Relaxed structures from a DFT study of these cases:
- a 2-atom Au cluster on Ag(111)
- a single Au adatom on Ag(111)
- a 3-atom Au cluster on Ag(111)
- a 4-atom Au cluster on Ag(111)
- a 5-atom Au cluster on Ag(111)
- a 6-atom Au cluster on Ag(111)

They can include metastable forms and reference structures, such as a clean host or a free molecule. Learned potentials proposed many of the starting structures, and made any amorphous part.

A slab (Ag64Au6), relaxed in r2SCAN+rVV10 with the first 32 atoms held:
70
Lattice="11.5315 0 0 5.7657 9.9866 0 0 0 25.6" pbc="T T F"
Ag 1.441 0.832 2
Ag 4.324 0.832 2
Ag 7.207 0.832 2
Ag 10.09 0.832 2
Ag 2.883 3.329 2
Ag 5.766 3.329 2
Ag 8.649 3.329 2
Ag 11.532 3.329 2
Ag 4.324 5.826 2
Ag 7.207 5.826 2
Ag 10.09 5.826 2
Ag 12.973 5.826 2
Ag 5.766 8.322 2
Ag 8.649 8.322 2
Ag 11.532 8.322 2
Ag 14.414 8.322 2
Ag 2.883 1.664 4.354
Ag 5.766 1.664 4.354
Ag 8.649 1.664 4.354
Ag 11.532 1.664 4.354
Ag 4.324 4.161 4.354
Ag 7.207 4.161 4.354
Ag 10.09 4.161 4.354
Ag 12.973 4.161 4.354
Ag 5.766 6.658 4.354
Ag 8.649 6.658 4.354
Ag 11.532 6.658 4.354
Ag 14.414 6.658 4.354
Ag 7.207 9.154 4.354
Ag 10.09 9.154 4.354
Ag 12.973 9.154 4.354
Ag 15.856 9.154 4.354
Ag 7.181 7.508 6.61
Ag 2.898 0.04 6.654
Ag 8.652 0.001 6.709
Ag 11.535 0.015 6.689
Ag 1.454 2.496 6.69
Ag 4.365 2.476 6.739
Ag 7.211 2.504 6.702
Ag 10.088 2.509 6.686
Ag 2.892 4.986 6.69
Ag 5.741 4.964 6.654
Ag 8.652 4.99 6.66
Ag 11.552 4.984 6.658
Ag 10.097 7.492 6.66
Ag 12.963 7.49 6.686
Ag 15.846 7.484 6.689
Ag 11.529 9.983 6.702
Ag 7.143 5.882 8.844
Ag 8.571 8.355 8.843
Ag 10.092 5.828 8.922
Ag 7.199 0.841 9.036
Ag 10.083 0.861 9.044
Ag 2.936 3.302 9.022
Ag 8.645 3.283 9.035
Ag 11.611 3.285 9.022
Ag 13.053 5.785 9.022
Ag 14.389 8.32 9.044
Ag 5.665 8.384 9.024
Ag 11.573 8.354 9.037
Ag 1.454 0.824 9.067
Ag 4.339 5.825 9.065
Ag 4.33 0.812 9.173
Ag 5.788 3.34 9.171
Au 7.177 7.513 11.085
Au 10.194 4.148 11.156
Au 7.41 4.585 11.172
Au 11.597 6.578 11.156
Au 9.826 8.771 11.172
Au 9.183 6.351 12.414

A slab (Ag64Au6), relaxed in r2SCAN+rVV10 with the first 32 atoms held:
70
Lattice="11.5315 0 0 5.7657 9.9866 0 0 0 25.6" pbc="T T F"
Ag 1.441 0.832 2
Ag 4.324 0.832 2
Ag 7.207 0.832 2
Ag 10.09 0.832 2
Ag 2.883 3.329 2
Ag 5.766 3.329 2
Ag 8.649 3.329 2
Ag 11.532 3.329 2
Ag 4.324 5.826 2
Ag 7.207 5.826 2
Ag 10.09 5.826 2
Ag 12.973 5.826 2
Ag 5.766 8.322 2
Ag 8.649 8.322 2
Ag 11.532 8.322 2
Ag 14.414 8.322 2
Ag 2.883 1.664 4.354
Ag 5.766 1.664 4.354
Ag 8.649 1.664 4.354
Ag 11.532 1.664 4.354
Ag 4.324 4.161 4.354
Ag 7.207 4.161 4.354
Ag 10.09 4.161 4.354
Ag 12.973 4.161 4.354
Ag 5.766 6.658 4.354
Ag 8.649 6.658 4.354
Ag 11.532 6.658 4.354
Ag 14.414 6.658 4.354
Ag 7.207 9.154 4.354
Ag 10.09 9.154 4.354
Ag 12.973 9.154 4.354
Ag 15.856 9.154 4.354
Ag 11.533 9.943 6.617
Ag 11.53 0.035 6.732
Ag 4.347 2.504 6.657
Ag 7.198 2.502 6.662
Ag 10.102 2.491 6.673
Ag 12.963 2.49 6.664
Ag 5.768 5.003 6.675
Ag 8.662 5.003 6.668
Ag 14.408 5.007 6.668
Ag 7.21 7.509 6.672
Ag 10.092 7.48 6.743
Ag 12.974 7.478 6.746
Ag 15.858 7.504 6.677
Ag 8.615 9.979 6.653
Ag 14.451 9.975 6.657
Ag 11.537 5.01 6.767
Ag 4.326 0.746 8.841
Ag 7.203 0.733 8.846
Ag 2.836 3.301 8.888
Ag 8.713 3.312 8.912
Ag 5.78 3.39 9.022
Ag 4.35 5.92 8.99
Ag 7.198 5.935 8.973
Ag 5.765 8.38 9.018
Ag 11.539 3.308 9.056
Ag 11.535 8.245 9.146
Ag 8.65 8.333 9.075
Ag 14.421 8.322 9.078
Ag 1.446 0.829 9.159
Ag 10.073 0.834 9.175
Ag 10.053 5.795 9.169
Ag 13.026 5.788 9.191
Au 5.743 0.291 11.14
Au 3.32 1.744 11.14
Au 8.138 1.76 11.149
Au 7.884 4.545 11.156
Au 3.521 4.556 11.154
Au 5.708 3.017 11.774

A slab (Ag64Au6), relaxed in RPBE with the first 32 atoms held:
70
Lattice="11.9102 0 0 5.9551 10.3145 0 0 0 26.4407" pbc="T T F"
Ag 1.488 0.859 2.066
Ag 4.466 0.859 2.066
Ag 7.444 0.859 2.066
Ag 10.421 0.859 2.066
Ag 2.978 3.438 2.066
Ag 5.955 3.438 2.066
Ag 8.933 3.438 2.066
Ag 11.911 3.438 2.066
Ag 4.466 6.017 2.066
Ag 7.444 6.017 2.066
Ag 10.421 6.017 2.066
Ag 13.399 6.017 2.066
Ag 5.955 8.595 2.066
Ag 8.933 8.595 2.066
Ag 11.911 8.595 2.066
Ag 14.887 8.595 2.066
Ag 2.978 1.719 4.497
Ag 5.955 1.719 4.497
Ag 8.933 1.719 4.497
Ag 11.911 1.719 4.497
Ag 4.466 4.298 4.497
Ag 7.444 4.298 4.497
Ag 10.421 4.298 4.497
Ag 13.399 4.298 4.497
Ag 5.955 6.877 4.497
Ag 8.933 6.877 4.497
Ag 11.911 6.877 4.497
Ag 14.887 6.877 4.497
Ag 7.444 9.455 4.497
Ag 10.421 9.455 4.497
Ag 13.399 9.455 4.497
Ag 16.377 9.455 4.497
Ag 2.971 0.003 6.882
Ag 5.961 0.003 6.882
Ag 1.503 2.573 6.878
Ag 4.466 2.595 6.913
Ag 7.429 2.573 6.878
Ag 10.421 2.578 6.857
Ag 2.976 5.156 6.915
Ag 5.956 5.156 6.915
Ag 8.93 5.172 6.878
Ag 11.913 5.172 6.878
Ag 4.466 7.737 6.915
Ag 7.429 7.727 6.913
Ag 10.421 7.729 6.883
Ag 13.414 7.727 6.913
Ag 5.967 10.304 6.878
Ag 14.876 10.304 6.878
Ag 10.421 0.857 9.176
Ag 8.931 3.439 9.176
Ag 11.912 3.439 9.176
Ag 1.528 0.837 9.349
Ag 4.466 0.847 9.273
Ag 7.404 0.837 9.349
Ag 10.421 6.062 9.349
Ag 8.943 8.601 9.273
Ag 11.899 8.601 9.273
Ag 3.012 3.436 9.353
Ag 5.92 3.436 9.353
Ag 4.466 6.016 9.352
Ag 7.428 6.048 9.352
Ag 13.414 6.048 9.353
Ag 5.974 8.566 9.353
Ag 14.868 8.566 9.353
Au 7.612 4.202 11.502
Au 13.232 4.2 11.502
Au 16.376 9.648 11.502
Au 8.971 1.741 11.6
Au 11.871 1.741 11.599
Au 10.422 4.252 11.599

A slab (Ag64Au6), relaxed in PBEsol with the first 32 atoms held:
70
Lattice="11.467 0 0 5.7335 9.9307 0 0 0 25.4569" pbc="T T F"
Ag 1.433 0.827 1.989
Ag 4.3 0.827 1.989
Ag 7.167 0.827 1.989
Ag 10.034 0.827 1.989
Ag 2.867 3.31 1.989
Ag 5.734 3.31 1.989
Ag 8.601 3.31 1.989
Ag 11.467 3.31 1.989
Ag 4.3 5.793 1.989
Ag 7.167 5.793 1.989
Ag 10.034 5.793 1.989
Ag 12.901 5.793 1.989
Ag 5.734 8.275 1.989
Ag 8.601 8.275 1.989
Ag 11.467 8.275 1.989
Ag 14.333 8.275 1.989
Ag 2.867 1.655 4.33
Ag 5.734 1.655 4.33
Ag 8.601 1.655 4.33
Ag 11.467 1.655 4.33
Ag 4.3 4.138 4.33
Ag 7.167 4.138 4.33
Ag 10.034 4.138 4.33
Ag 12.901 4.138 4.33
Ag 5.734 6.621 4.33
Ag 8.601 6.621 4.33
Ag 11.467 6.621 4.33
Ag 14.333 6.621 4.33
Ag 7.167 9.103 4.33
Ag 10.034 9.103 4.33
Ag 12.9 9.103 4.33
Ag 15.767 9.103 4.33
Ag 2.863 0.001 6.636
Ag 5.736 0.001 6.636
Ag 1.45 2.475 6.626
Ag 7.15 2.475 6.626
Ag 10.033 2.482 6.597
Ag 8.598 4.982 6.626
Ag 11.469 4.983 6.626
Ag 10.033 7.444 6.636
Ag 5.747 9.92 6.627
Ag 14.319 9.919 6.626
Ag 4.3 2.494 6.656
Ag 2.866 4.965 6.668
Ag 5.733 4.965 6.668
Ag 4.3 7.447 6.668
Ag 7.156 7.442 6.657
Ag 12.91 7.442 6.657
Ag 10.033 0.824 8.837
Ag 8.597 3.311 8.836
Ag 11.469 3.311 8.836
Ag 4.299 0.814 8.945
Ag 8.611 8.282 8.945
Ag 11.455 8.281 8.945
Ag 1.474 0.802 9.001
Ag 7.124 0.802 9
Ag 2.902 3.3 9.001
Ag 5.697 3.3 9.001
Ag 4.299 5.792 9.028
Ag 7.156 5.828 9.001
Ag 10.032 5.841 9.001
Ag 12.909 5.828 9.002
Ag 5.759 8.248 9.002
Ag 14.307 8.248 9.001
Au 7.305 4.058 11.087
Au 12.761 4.056 11.088
Au 15.766 9.263 11.088
Au 8.628 1.671 11.176
Au 11.437 1.671 11.176
Au 10.033 4.104 11.176

A slab (Ag64Au6), relaxed in RPBE with the first 32 atoms held:
70
Lattice="11.9102 0 0 5.9551 10.3145 0 0 0 26.4407" pbc="T T F"
Ag 1.488 0.859 2.066
Ag 4.466 0.859 2.066
Ag 7.444 0.859 2.066
Ag 10.421 0.859 2.066
Ag 2.978 3.438 2.066
Ag 5.955 3.438 2.066
Ag 8.933 3.438 2.066
Ag 11.911 3.438 2.066
Ag 4.466 6.017 2.066
Ag 7.444 6.017 2.066
Ag 10.421 6.017 2.066
Ag 13.399 6.017 2.066
Ag 5.955 8.595 2.066
Ag 8.933 8.595 2.066
Ag 11.911 8.595 2.066
Ag 14.887 8.595 2.066
Ag 2.978 1.719 4.497
Ag 5.955 1.719 4.497
Ag 8.933 1.719 4.497
Ag 11.911 1.719 4.497
Ag 4.466 4.298 4.497
Ag 7.444 4.298 4.497
Ag 10.421 4.298 4.497
Ag 13.399 4.298 4.497
Ag 5.955 6.877 4.497
Ag 8.933 6.877 4.497
Ag 11.911 6.877 4.497
Ag 14.887 6.877 4.497
Ag 7.444 9.455 4.497
Ag 10.421 9.455 4.497
Ag 13.399 9.455 4.497
Ag 16.377 9.455 4.497
Ag 7.423 7.747 6.828
Ag 0.001 0.003 6.895
Ag 2.991 0.033 6.859
Ag 8.931 0 6.9
Ag 7.45 2.593 6.913
Ag 10.411 2.597 6.897
Ag 13.399 2.58 6.9
Ag 5.932 5.128 6.859
Ag 11.932 5.144 6.859
Ag 8.931 5.155 6.878
Ag 14.885 5.155 6.9
Ag 4.464 7.732 6.895
Ag 10.422 7.737 6.878
Ag 13.377 7.734 6.897
Ag 11.9 10.301 6.913
Ag 4.513 2.551 6.955
Ag 7.363 6.068 9.138
Ag 8.847 8.638 9.138
Ag 10.453 5.998 9.185
Ag 1.492 0.863 9.312
Ag 7.434 0.864 9.284
Ag 10.412 0.871 9.292
Ag 3.025 3.41 9.284
Ag 8.928 3.388 9.35
Ag 11.964 3.393 9.331
Ag 4.464 6.011 9.312
Ag 13.464 5.991 9.332
Ag 5.877 8.64 9.338
Ag 14.872 8.596 9.292
Ag 11.95 8.623 9.35
Ag 4.467 0.818 9.478
Ag 5.991 3.457 9.478
Au 7.463 7.724 11.445
Au 10.506 4.331 11.52
Au 7.68 4.754 11.541
Au 11.923 6.786 11.521
Au 10.143 9.021 11.541
Au 9.481 6.559 12.904

A slab (Ag64Au6), relaxed in PBEsol with the first 32 atoms held:
70
Lattice="11.467 0 0 5.7335 9.9307 0 0 0 25.4569" pbc="T T F"
Ag 1.433 0.827 1.989
Ag 4.3 0.827 1.989
Ag 7.167 0.827 1.989
Ag 10.034 0.827 1.989
Ag 2.867 3.31 1.989
Ag 5.734 3.31 1.989
Ag 8.601 3.31 1.989
Ag 11.467 3.31 1.989
Ag 4.3 5.793 1.989
Ag 7.167 5.793 1.989
Ag 10.034 5.793 1.989
Ag 12.901 5.793 1.989
Ag 5.734 8.275 1.989
Ag 8.601 8.275 1.989
Ag 11.467 8.275 1.989
Ag 14.333 8.275 1.989
Ag 2.867 1.655 4.33
Ag 5.734 1.655 4.33
Ag 8.601 1.655 4.33
Ag 11.467 1.655 4.33
Ag 4.3 4.138 4.33
Ag 7.167 4.138 4.33
Ag 10.034 4.138 4.33
Ag 12.901 4.138 4.33
Ag 5.734 6.621 4.33
Ag 8.601 6.621 4.33
Ag 11.467 6.621 4.33
Ag 14.333 6.621 4.33
Ag 7.167 9.103 4.33
Ag 10.034 9.103 4.33
Ag 12.9 9.103 4.33
Ag 15.767 9.103 4.33
Ag 2.881 0.039 6.612
Ag 11.468 0.01 6.647
Ag 1.442 2.482 6.649
Ag 10.031 2.494 6.647
Ag 5.707 4.933 6.612
Ag 2.872 4.958 6.649
Ag 8.602 4.96 6.619
Ag 11.485 4.955 6.62
Ag 10.039 7.448 6.62
Ag 12.889 7.444 6.648
Ag 15.758 7.441 6.647
Ag 7.139 7.464 6.57
Ag 8.6 0 6.662
Ag 4.338 2.46 6.699
Ag 7.17 2.49 6.662
Ag 11.462 9.924 6.662
Ag 7.101 5.846 8.792
Ag 8.522 8.306 8.792
Ag 10.034 5.792 8.874
Ag 1.443 0.817 8.994
Ag 7.156 0.833 8.971
Ag 10.024 0.851 8.975
Ag 2.915 3.282 8.959
Ag 8.595 3.266 8.989
Ag 11.536 3.269 8.974
Ag 4.314 5.789 8.994
Ag 12.97 5.753 8.974
Ag 5.642 8.328 8.977
Ag 11.502 8.301 8.99
Ag 14.309 8.271 8.975
Ag 4.301 0.798 9.115
Ag 5.759 3.323 9.115
Au 7.172 7.445 11.033
Au 10.123 4.147 11.106
Au 7.389 4.59 11.121
Au 11.503 6.538 11.107
Au 9.753 8.684 11.121
Au 9.139 6.309 12.441
